Relaxed crystal structures

ScSiO2(PO4) (P1), relaxed in r2SCAN:
{"group": "P1", "cell": {"a": 4.678, "b": 5.451, "c": 5.688, "alpha": 87.79, "beta": 90.41, "gamma": 114.61}, "sites": [["Sc", "1a", 0.47, 0, 0.667], ["Si", "1a", 0.0412, 0.4787, 0.3369], ["P", "1a", 0.5581, 0.5139, 0.0106], ["O", "1a", 0.4011, 0.2823, 0.8492], ["O", "1a", 0.8187, 0.1977, 0.4586], ["O", "1a", 0.8861, 0.5282, 0.0839], ["O", "1a", 0.3669, 0.4564, 0.2453], ["O", "1a", 0.1339, 0.7346, 0.4937], ["O", "1a", 0.6022, 0.7843, 0.9019]]}

ScSiO2(PO4) (P1), relaxed in PBE0:
{"group": "P1", "cell": {"a": 4.76, "b": 5.488, "c": 5.778, "alpha": 88.07, "beta": 90.21, "gamma": 114.93}, "sites": [["Sc", "1a", 0.47, 0, 0.667], ["Si", "1a", 0.0275, 0.4895, 0.3358], ["P", "1a", 0.5365, 0.5062, 0.0119], ["O", "1a", 0.396, 0.2664, 0.8606], ["O", "1a", 0.8103, 0.2171, 0.4666], ["O", "1a", 0.8592, 0.535, 0.0954], ["O", "1a", 0.3356, 0.4555, 0.2348], ["O", "1a", 0.1415, 0.7502, 0.485], ["O", "1a", 0.5773, 0.7665, 0.8907]]}

ScAl3O6 (P1), relaxed in r2SCAN:
{"group": "P1", "cell": {"a": 5.709, "b": 5.512, "c": 5.049, "alpha": 81.47, "beta": 83.37, "gamma": 60.51}, "sites": [["Sc", "1a", 0.008, 0.328, 0.27], ["Al", "1a", 0.6681, 1.0148, 0.197], ["Al", "1a", 0.9911, 0.7503, 0.7012], ["Al", "1a", 0.3389, 0.0739, 0.725], ["O", "1a", 0.165, 0.4236, 0.5791], ["O", "1a", 0.664, 0.9099, 0.5535], ["O", "1a", 0.9198, 0.7154, 0.05], ["O", "1a", 0.3625, 0.0869, 0.0646], ["O", "1a", 0.7347, 0.2873, 0.1413], ["O", "1a", 0.1304, 0.9706, 0.6029]]}

ScAl3O6 (C222), relaxed in r2SCAN:
{"group": "C222", "cell": {"a": 5.422, "b": 10.03, "c": 5.063}, "sites": [["Sc", "2a", 0, 0, 0], ["Al", "2c", 0.5, 0, 0.5], ["Al", "4k", 0.25, 0.25, 0.8132], ["O", "4g", 0, 0.2036, 0], ["O", "8l", 0.2884, 0.086, 0.7023]]}

ScAl3O6 (P1), relaxed in PBEsol:
{"group": "P1", "cell": {"a": 5.717, "b": 5.521, "c": 5.061, "alpha": 81.12, "beta": 83.11, "gamma": 60.67}, "sites": [["Sc", "1a", 0.008, 0.328, 0.27], ["Al", "1a", 0.6668, 0.0159, 0.1967], ["Al", "1a", 0.9868, 0.7531, 0.7008], ["Al", "1a", 0.3342, 0.0784, 0.7254], ["O", "1a", 0.1609, 0.4277, 0.5765], ["O", "1a", 0.6598, 0.9124, 0.5544], ["O", "1a", 0.9171, 0.7151, 0.0509], ["O", "1a", 0.3596, 0.0909, 0.065], ["O", "1a", 0.7385, 0.2859, 0.1396], ["O", "1a", 0.1261, 0.9753, 0.6015]]}
